Relaxed structures from a DFT study of MoF6 adsorbed on bare NiAl(110)

They can include metastable forms and reference structures, such as a clean host or a free molecule. Learned potentials proposed many of the starting structures, and made any amorphous part.

A slab (Al32F6MoNi32), relaxed in r2SCAN+rVV10 with the first 32 atoms held:
71
Lattice="11.4299 0 0 -5.7149 8.0822 0 0 0 27" pbc="T T F"
Al 1.429 0 5
Al 4.286 0 5
Al 7.144 0 5
Al 10.001 0 5
Ni 0 2.021 5
Ni 2.857 2.021 5
Ni 5.715 2.021 5
Ni 8.572 2.021 5
Al -1.429 4.041 5
Al 1.429 4.041 5
Al 4.286 4.041 5
Al 7.144 4.041 5
Ni -2.857 6.062 5
Ni 0 6.062 5
Ni 2.857 6.062 5
Ni 5.715 6.062 5
Ni 0 0 7.021
Ni 2.857 0 7.021
Ni 5.715 0 7.021
Ni 8.572 0 7.021
Al -1.429 2.021 7.021
Al 1.429 2.021 7.021
Al 4.286 2.021 7.021
Al 7.144 2.021 7.021
Ni -2.857 4.041 7.021
Ni 0 4.041 7.021
Ni 2.857 4.041 7.021
Ni 5.715 4.041 7.021
Al -4.286 6.062 7.021
Al -1.429 6.062 7.021
Al 1.429 6.062 7.021
Al 4.286 6.062 7.021
Al 4.286 0.007 9.034
Al 7.143 0.022 9.001
Ni -0.003 2.006 9.041
Ni 2.839 2.011 8.996
Ni 5.718 2.037 9.047
Al -1.363 4.04 8.959
Al 1.427 4.04 9.026
Al 4.239 4.042 8.986
Ni -0.004 6.078 9.039
Ni 2.836 6.073 8.995
Al -4.287 8.062 8.999
Al 4.283 8.078 9.03
Ni 8.594 2.042 9.103
Al 7.138 4.044 9.09
Ni -2.828 6.043 9.104
Ni 5.714 6.046 9.053
Ni 5.754 0.041 10.908
Ni 8.525 0.01 10.886
Ni -2.634 4.045 10.854
Ni 0.028 4.046 10.931
Ni 2.824 4.043 10.929
Ni 5.51 4.037 10.865
Ni -5.679 8.048 10.901
Ni -2.899 8.076 10.885
Al 1.438 2.004 11.144
Al 4.233 1.988 11.139
Al 1.439 6.079 11.144
Al 4.232 6.101 11.141
Al 10.044 1.919 11.305
Al 7.13 2.078 11.282
Al 7.124 6.024 11.257
Al -1.388 6.165 11.334
F 7.344 2.684 12.941
F 7.316 5.379 12.891
F 9.726 2.057 13.103
F -1.719 6.028 13.125
Mo -2.335 4.033 13.19
F -0.55 4.034 13.662
F 8.159 4.114 14.804

A slab (Al32F6MoNi32), relaxed in r2SCAN+rVV10 with the first 32 atoms held:
71
Lattice="11.4299 0 0 -5.7149 8.0822 0 0 0 27" pbc="T T F"
Al 1.429 0 5
Al 4.286 0 5
Al 7.144 0 5
Al 10.001 0 5
Ni 0 2.021 5
Ni 2.857 2.021 5
Ni 5.715 2.021 5
Ni 8.572 2.021 5
Al -1.429 4.041 5
Al 1.429 4.041 5
Al 4.286 4.041 5
Al 7.144 4.041 5
Ni -2.857 6.062 5
Ni 0 6.062 5
Ni 2.857 6.062 5
Ni 5.715 6.062 5
Ni 0 0 7.021
Ni 2.857 0 7.021
Ni 5.715 0 7.021
Ni 8.572 0 7.021
Al -1.429 2.021 7.021
Al 1.429 2.021 7.021
Al 4.286 2.021 7.021
Al 7.144 2.021 7.021
Ni -2.857 4.041 7.021
Ni 0 4.041 7.021
Ni 2.857 4.041 7.021
Ni 5.715 4.041 7.021
Al -4.286 6.062 7.021
Al -1.429 6.062 7.021
Al 1.429 6.062 7.021
Al 4.286 6.062 7.021
Al 1.427 0.022 9.001
Al 10.001 0.007 9.034
Ni 0.003 2.037 9.047
Ni 5.712 2.006 9.041
Ni 8.554 2.012 8.997
Al -1.476 4.042 8.986
Al 4.352 4.04 8.959
Al 7.142 4.04 9.026
Ni -2.879 6.073 8.996
Ni 5.711 6.078 9.04
Al -1.432 8.078 9.03
Al 1.428 8.062 8.999
Ni 2.878 2.042 9.103
Al 1.423 4.044 9.09
Ni -0.001 6.046 9.053
Ni 2.888 6.043 9.104
Ni 0.04 0.041 10.909
Ni 2.808 0.011 10.887
Ni -0.205 4.037 10.866
Ni 3.079 4.045 10.854
Ni 5.742 4.046 10.932
Ni 8.539 4.043 10.93
Ni 0.037 8.049 10.901
Ni 2.816 8.077 10.886
Al 7.152 2.005 11.143
Al 9.949 1.989 11.14
Al -4.276 6.079 11.144
Al -1.483 6.101 11.141
Al 4.328 1.92 11.303
Al 1.415 2.08 11.286
Al 1.408 6.025 11.255
Al 4.326 6.165 11.336
F 1.631 2.684 12.947
F 1.598 5.378 12.888
F 4.01 2.056 13.102
F 3.991 6.027 13.126
Mo 3.377 4.031 13.191
F 5.162 4.031 13.664
F 2.443 4.125 14.805

A slab (Al32F6MoNi32), relaxed in r2SCAN+rVV10 with the first 32 atoms held:
71
Lattice="11.4299 0 0 -5.7149 8.0822 0 0 0 27" pbc="T T F"
Al 1.429 0 5
Al 4.286 0 5
Al 7.144 0 5
Al 10.001 0 5
Ni 0 2.021 5
Ni 2.857 2.021 5
Ni 5.715 2.021 5
Ni 8.572 2.021 5
Al -1.429 4.041 5
Al 1.429 4.041 5
Al 4.286 4.041 5
Al 7.144 4.041 5
Ni -2.857 6.062 5
Ni 0 6.062 5
Ni 2.857 6.062 5
Ni 5.715 6.062 5
Ni 0 0 7.021
Ni 2.857 0 7.021
Ni 5.715 0 7.021
Ni 8.572 0 7.021
Al -1.429 2.021 7.021
Al 1.429 2.021 7.021
Al 4.286 2.021 7.021
Al 7.144 2.021 7.021
Ni -2.857 4.041 7.021
Ni 0 4.041 7.021
Ni 2.857 4.041 7.021
Ni 5.715 4.041 7.021
Al -4.286 6.062 7.021
Al -1.429 6.062 7.021
Al 1.429 6.062 7.021
Al 4.286 6.062 7.021
Al 1.441 0.01 9.035
Al 7.124 0.015 9.043
Al 10.016 0.014 9.013
Ni 0.018 2.024 9.003
Ni 8.575 2.026 8.998
Al -1.43 4.039 9.025
Al 1.448 4.048 9.013
Al 7.123 4.037 9.008
Al 4.292 4.061 9
Ni -2.849 6.041 9.025
Ni 2.838 6.109 9.032
Ni 5.716 6.071 8.995
Al -1.439 8.075 8.987
Ni 2.887 2.036 9.143
Ni 5.665 2.011 9.064
Ni 0.001 6.067 9.115
Ni 0.006 0.023 10.92
Ni 8.622 0.039 10.887
Ni 0.039 4.032 10.866
Ni 5.679 4.045 10.906
Ni 8.518 4.024 10.897
Ni 2.916 4.145 10.868
Ni -2.805 8.028 10.875
Ni 5.611 0.089 10.967
Al 7.149 2.034 11.086
Al -1.411 2.05 11.145
Al 4.318 6.099 11.145
Al 7.119 6.067 11.122
Al 1.41 2.024 11.21
Al -1.461 5.98 11.251
Al 1.459 6.093 11.297
Al 4.234 2.138 11.673
F 2.56 2.11 12.615
F -1.175 6.008 13.028
F 1.234 6.357 13.07
Mo -0.237 7.887 13.247
F 5.016 1.915 13.27
F 6.972 0.53 14.038
F -1.907 8.031 14.022

A slab (Al32F6MoNi32, net moment 1.5 μB), relaxed in r2SCAN+rVV10 with the first 32 atoms held:
71
Lattice="11.4299 0 0 -5.7149 8.0822 0 0 0 27" pbc="T T F"
Al 1.429 0 5
Al 4.286 0 5
Al 7.144 0 5
Al 10.001 0 5
Ni 0 2.021 5
Ni 2.857 2.021 5
Ni 5.715 2.021 5
Ni 8.572 2.021 5
Al -1.429 4.041 5
Al 1.429 4.041 5
Al 4.286 4.041 5
Al 7.144 4.041 5
Ni -2.857 6.062 5
Ni 0 6.062 5
Ni 2.857 6.062 5
Ni 5.715 6.062 5
Ni 0 0 7.021
Ni 2.857 0 7.021
Ni 5.715 0 7.021
Ni 8.572 0 7.021
Al -1.429 2.021 7.021
Al 1.429 2.021 7.021
Al 4.286 2.021 7.021
Al 7.144 2.021 7.021
Ni -2.857 4.041 7.021
Ni 0 4.041 7.021
Ni 2.857 4.041 7.021
Ni 5.715 4.041 7.021
Al -4.286 6.062 7.021
Al -1.429 6.062 7.021
Al 1.429 6.062 7.021
Al 4.286 6.062 7.021
Al 1.429 0.016 9.004
Al 10 0.008 9.037
Ni 0.003 2.035 9.044
Ni 5.71 2.006 9.037
Ni 8.553 2.015 8.997
Al -1.473 4.041 8.986
Al 4.348 4.041 8.957
Al 7.143 4.04 9.025
Ni 0.002 6.046 9.05
Ni -2.875 6.068 8.997
Ni 5.711 6.077 9.034
Al -1.428 8.074 9.033
Al 1.425 8.067 9.001
Ni 2.881 2.032 9.1
Al 1.422 4.042 9.086
Ni 2.879 6.051 9.095
Ni 3.073 4.044 10.832
Ni 0.041 0.035 10.907
Ni 2.816 0.008 10.89
Ni -0.199 4.037 10.867
Ni 5.73 4.044 10.92
Ni 8.545 4.041 10.929
Ni 0.037 8.048 10.907
Ni 2.808 8.073 10.888
Al 7.146 2.009 11.149
Al 9.949 1.984 11.137
Al -4.278 6.072 11.146
Al -1.478 6.098 11.144
Al 4.333 1.94 11.315
Al 1.416 2.073 11.271
Al 1.411 6.013 11.274
Al 4.33 6.144 11.311
F 1.62 2.699 12.925
F 1.615 5.385 12.927
F 4.002 2.08 13.102
F 4 6.014 13.098
Mo 3.34 4.045 13.281
F 5.076 4.047 13.906
F 2.373 4.045 14.882

A slab (Al32F6MoNi32, net moment 1.1 μB), relaxed in rev-vdW-DF2 with the first 32 atoms held:
71
Lattice="11.5225 0 0 -5.7612 8.1476 0 0 0 27.2187" pbc="T T F"
Al 1.441 0 5.04
Al 4.321 0 5.04
Al 7.202 0 5.04
Al 10.082 0 5.04
Ni 0 2.037 5.04
Ni 2.88 2.037 5.04
Ni 5.761 2.037 5.04
Ni 8.641 2.037 5.04
Al -1.441 4.074 5.04
Al 1.441 4.074 5.04
Al 4.321 4.074 5.04
Al 7.202 4.074 5.04
Ni -2.88 6.111 5.04
Ni 0 6.111 5.04
Ni 2.88 6.111 5.04
Ni 5.761 6.111 5.04
Ni 0 0 7.078
Ni 2.88 0 7.078
Ni 5.761 0 7.078
Ni 8.641 0 7.078
Al -1.441 2.037 7.078
Al 1.441 2.037 7.078
Al 4.321 2.037 7.078
Al 7.202 2.037 7.078
Ni -2.88 4.074 7.078
Ni 0 4.074 7.078
Ni 2.88 4.074 7.078
Ni 5.761 4.074 7.078
Al -4.321 6.111 7.078
Al -1.441 6.111 7.078
Al 1.441 6.111 7.078
Al 4.321 6.111 7.078
Al 4.384 4.074 9.032
Al 1.44 0.022 9.077
Al 10.083 0.009 9.11
Ni 5.759 2.022 9.106
Ni 8.621 2.028 9.067
Ni 0.002 2.055 9.114
Al -1.492 4.075 9.057
Al 7.201 4.073 9.099
Ni -2.902 6.122 9.067
Ni 0 6.093 9.121
Ni 5.76 6.128 9.102
Al -1.44 8.141 9.106
Al 1.436 8.129 9.075
Ni 2.906 2.054 9.178
Al 1.439 4.076 9.168
Ni 2.907 6.097 9.175
Ni -0.207 4.07 10.95
Ni 3.109 4.079 10.943
Ni 0.04 0.042 11
Ni 2.838 0.007 10.979
Ni 5.783 4.078 11.011
Ni 8.606 4.075 11.023
Ni 0.036 8.111 10.999
Ni 2.834 8.143 10.977
Al 7.202 2.024 11.249
Al 10.029 2.004 11.239
Al -4.316 6.125 11.247
Al -1.491 6.147 11.245
Al 4.366 1.946 11.412
Al 1.43 2.095 11.369
Al 1.425 6.062 11.367
Al 4.364 6.205 11.413
F 1.631 2.713 13.042
F 1.623 5.436 13.035
F 4.032 2.089 13.225
F 4.029 6.069 13.224
Mo 3.383 4.076 13.367
F 5.151 4.077 13.926
F 2.41 4.092 14.974

A slab (Al32F6MoNi32, net moment 1.9 μB), relaxed in vdW-DF2 with the first 32 atoms held:
71
Lattice="11.7522 0 0 -5.8761 8.3101 0 0 0 27.7614" pbc="T T F"
Al 1.469 0 5.141
Al 4.407 0 5.141
Al 7.346 0 5.141
Al 10.283 0 5.141
Ni 0 2.078 5.141
Ni 2.938 2.078 5.141
Ni 5.876 2.078 5.141
Ni 8.814 2.078 5.141
Al -1.469 4.155 5.141
Al 1.469 4.155 5.141
Al 4.407 4.155 5.141
Al 7.346 4.155 5.141
Ni -2.938 6.233 5.141
Ni 0 6.233 5.141
Ni 2.938 6.233 5.141
Ni 5.876 6.233 5.141
Ni 0 0 7.219
Ni 2.938 0 7.219
Ni 5.876 0 7.219
Ni 8.814 0 7.219
Al -1.469 2.078 7.219
Al 1.469 2.078 7.219
Al 4.407 2.078 7.219
Al 7.346 2.078 7.219
Ni -2.938 4.155 7.219
Ni 0 4.155 7.219
Ni 2.938 4.155 7.219
Ni 5.876 4.155 7.219
Al -4.407 6.233 7.219
Al -1.469 6.233 7.219
Al 1.469 6.233 7.219
Al 4.407 6.233 7.219
Ni 8.769 2.065 9.214
Al -1.521 4.144 9.242
Al 4.464 4.16 9.228
Ni -2.941 6.237 9.228
Al 1.489 0.011 9.255
Al 10.266 0.01 9.271
Ni 0.022 2.092 9.335
Ni 2.987 2.088 9.326
Ni 5.86 2.067 9.269
Al 7.344 4.154 9.281
Ni 0.019 6.203 9.307
Ni 5.874 6.239 9.262
Al -1.455 8.292 9.274
Al 1.445 8.293 9.259
Al 1.497 4.142 9.43
Ni 2.94 6.202 9.402
Ni 0.027 0.008 11.156
Ni 8.741 0.003 11.184
Ni 5.934 4.136 11.244
Ni -0.253 4.173 11.188
Ni -2.917 8.288 11.202
Ni -0.008 8.283 11.244
Ni 3.277 4.045 11.256
Ni 8.762 4.137 11.254
Al 10.192 2.032 11.435
Al 1.515 2.046 11.544
Al 7.328 2.047 11.485
Al -4.384 6.243 11.455
Al -1.533 6.246 11.503
Al 4.457 6.35 11.546
Al 1.415 6.224 11.627
Al 4.442 1.907 11.899
F 0.971 2.469 13.114
F 1.752 5.613 13.248
F 4.314 6.332 13.403
F 4.129 2.136 13.66
Mo 3.808 4.33 13.776
F 5.691 4.201 14.119
F 2.589 3.823 15.112
